Relaxed structures from a DFT study of Hf on Ag's site in Ag (Fm-3m)

They can include metastable forms and reference structures, such as a clean host or a free molecule. Learned potentials proposed many of the starting structures, and made any amorphous part.

A periodic cell (Ag215Hf), relaxed in r2SCAN:
216
Lattice="0 12.314 12.314 12.314 0 12.314 12.314 12.314 0" pbc="T T T"
Hf 0 0 0
Ag 2.062 2.062 0
Ag 4.114 4.114 0
Ag 6.157 6.157 0
Ag 8.2 8.2 0
Ag 10.252 10.252 0
Ag 2.062 0 2.062
Ag 0 2.062 2.062
Ag 4.112 2.058 2.058
Ag 2.058 4.112 2.058
Ag 6.16 4.106 2.054
Ag 4.106 6.16 2.054
Ag 8.208 6.154 2.054
Ag 6.154 8.208 2.054
Ag 10.256 8.202 2.058
Ag 8.202 10.256 2.058
Ag 12.314 10.252 2.062
Ag 10.252 12.314 2.062
Ag 4.114 0 4.114
Ag 2.058 2.058 4.112
Ag 6.16 2.054 4.106
Ag 0 4.114 4.114
Ag 4.108 4.108 4.108
Ag 8.21 4.104 4.104
Ag 2.054 6.16 4.106
Ag 6.157 6.157 4.105
Ag 10.26 6.154 4.106
Ag 4.104 8.21 4.104
Ag 8.206 8.206 4.108
Ag 12.314 8.2 4.114
Ag 6.154 10.26 4.106
Ag 10.256 10.256 4.112
Ag 8.2 12.314 4.114
Ag 12.314 12.314 4.104
Ag 6.157 0 6.157
Ag 4.106 2.054 6.16
Ag 8.208 2.054 6.154
Ag 2.054 4.106 6.16
Ag 6.157 4.105 6.157
Ag 10.26 4.106 6.154
Ag 0 6.157 6.157
Ag 4.105 6.157 6.157
Ag 8.209 6.157 6.157
Ag 12.314 6.157 6.157
Ag 2.054 8.208 6.154
Ag 6.157 8.209 6.157
Ag 10.26 8.208 6.16
Ag 14.368 8.208 6.16
Ag 4.106 10.26 6.154
Ag 8.208 10.26 6.16
Ag 12.314 10.262 6.157
Ag 16.42 10.26 6.16
Ag 6.157 12.314 6.157
Ag 10.262 12.314 6.157
Ag 14.366 12.314 6.157
Ag 8.208 14.368 6.16
Ag 12.314 14.366 6.157
Ag 10.26 16.42 6.16
Ag 8.2 0 8.2
Ag 6.154 2.054 8.208
Ag 10.256 2.058 8.202
Ag 4.104 4.104 8.21
Ag 8.206 4.108 8.206
Ag 12.314 4.114 8.2
Ag 2.054 6.154 8.208
Ag 6.157 6.157 8.209
Ag 10.26 6.16 8.208
Ag 14.368 6.16 8.208
Ag 0 8.2 8.2
Ag 4.108 8.206 8.206
Ag 8.21 8.21 8.21
Ag 12.314 8.21 8.21
Ag 16.418 8.21 8.21
Ag 2.058 10.256 8.202
Ag 6.16 10.26 8.208
Ag 10.263 10.263 8.211
Ag 14.365 10.263 8.211
Ag 18.468 10.26 8.208
Ag 4.114 12.314 8.2
Ag 8.21 12.314 8.21
Ag 12.314 12.314 8.208
Ag 16.418 12.314 8.21
Ag 6.16 14.368 8.208
Ag 10.263 14.365 8.211
Ag 14.365 14.365 8.211
Ag 8.21 16.418 8.21
Ag 12.314 16.418 8.21
Ag 10.26 18.468 8.208
Ag 10.252 0 10.252
Ag 8.202 2.058 10.256
Ag 12.314 2.062 10.252
Ag 6.154 4.106 10.26
Ag 10.256 4.112 10.256
Ag 4.106 6.154 10.26
Ag 8.208 6.16 10.26
Ag 12.314 6.157 10.262
Ag 16.42 6.16 10.26
Ag 2.058 8.202 10.256
Ag 6.16 8.208 10.26
Ag 10.263 8.211 10.263
Ag 14.365 8.211 10.263
Ag 18.468 8.208 10.26
Ag 0 10.252 10.252
Ag 4.112 10.256 10.256
Ag 8.211 10.263 10.263
Ag 12.314 10.262 10.262
Ag 16.417 10.263 10.263
Ag 2.062 12.314 10.252
Ag 6.157 12.314 10.262
Ag 10.262 12.314 10.262
Ag 14.366 12.314 10.262
Ag 18.471 12.314 10.262
Ag 8.211 14.365 10.263
Ag 12.314 14.366 10.262
Ag 16.417 14.365 10.263
Ag 6.16 16.42 10.26
Ag 10.263 16.417 10.263
Ag 14.365 16.417 10.263
Ag 8.208 18.468 10.26
Ag 12.314 18.471 10.262
Ag 10.252 2.062 12.314
Ag 8.2 4.114 12.314
Ag 12.314 4.104 12.314
Ag 6.157 6.157 12.314
Ag 10.262 6.157 12.314
Ag 14.366 6.157 12.314
Ag 4.114 8.2 12.314
Ag 8.21 8.21 12.314
Ag 12.314 8.208 12.314
Ag 16.418 8.21 12.314
Ag 2.062 10.252 12.314
Ag 6.157 10.262 12.314
Ag 10.262 10.262 12.314
Ag 14.366 10.262 12.314
Ag 18.471 10.262 12.314
Ag 4.104 12.314 12.314
Ag 8.208 12.314 12.314
Ag 12.314 12.314 12.314
Ag 16.42 12.314 12.314
Ag 20.524 12.314 12.314
Ag 6.157 14.366 12.314
Ag 10.262 14.366 12.314
Ag 14.366 14.366 12.314
Ag 18.471 14.366 12.314
Ag 8.21 16.418 12.314
Ag 12.314 16.42 12.314
Ag 16.418 16.418 12.314
Ag 10.262 18.471 12.314
Ag 14.366 18.471 12.314
Ag 12.314 20.524 12.314
Ag 8.208 6.16 14.368
Ag 12.314 6.157 14.366
Ag 6.16 8.208 14.368
Ag 10.263 8.211 14.365
Ag 14.365 8.211 14.365
Ag 8.211 10.263 14.365
Ag 12.314 10.262 14.366
Ag 16.417 10.263 14.365
Ag 6.157 12.314 14.366
Ag 10.262 12.314 14.366
Ag 14.366 12.314 14.366
Ag 18.471 12.314 14.366
Ag 8.211 14.365 14.365
Ag 12.314 14.366 14.366
Ag 16.417 14.365 14.365
Ag 20.516 14.372 14.372
Ag 10.263 16.417 14.365
Ag 14.365 16.417 14.365
Ag 18.468 16.42 14.368
Ag 22.57 16.426 14.372
Ag 12.314 18.471 14.366
Ag 16.42 18.468 14.368
Ag 14.372 20.516 14.372
Ag 16.426 22.57 14.372
Ag 10.26 6.16 16.42
Ag 8.21 8.21 16.418
Ag 12.314 8.21 16.418
Ag 6.16 10.26 16.42
Ag 10.263 10.263 16.417
Ag 14.365 10.263 16.417
Ag 8.21 12.314 16.418
Ag 12.314 12.314 16.42
Ag 16.418 12.314 16.418
Ag 10.263 14.365 16.417
Ag 14.365 14.365 16.417
Ag 18.468 14.368 16.42
Ag 22.57 14.372 16.426
Ag 12.314 16.418 16.418
Ag 16.418 16.418 16.418
Ag 20.52 16.422 16.422
Ag 14.368 18.468 16.42
Ag 18.471 18.471 16.419
Ag 16.422 20.52 16.422
Ag 14.372 22.57 16.426
Ag 10.26 8.208 18.468
Ag 8.208 10.26 18.468
Ag 12.314 10.262 18.471
Ag 10.262 12.314 18.471
Ag 14.366 12.314 18.471
Ag 12.314 14.366 18.471
Ag 16.42 14.368 18.468
Ag 14.368 16.42 18.468
Ag 18.471 16.419 18.471
Ag 16.419 18.471 18.471
Ag 20.523 18.471 18.471
Ag 18.471 20.523 18.471
Ag 12.314 12.314 20.524
Ag 14.372 14.372 20.516
Ag 16.422 16.422 20.52
Ag 18.471 18.471 20.523
Ag 20.52 20.52 20.52
Ag 22.57 22.57 20.516
Ag 16.426 14.372 22.57
Ag 14.372 16.426 22.57
Ag 22.57 20.516 22.57
Ag 20.516 22.57 22.57
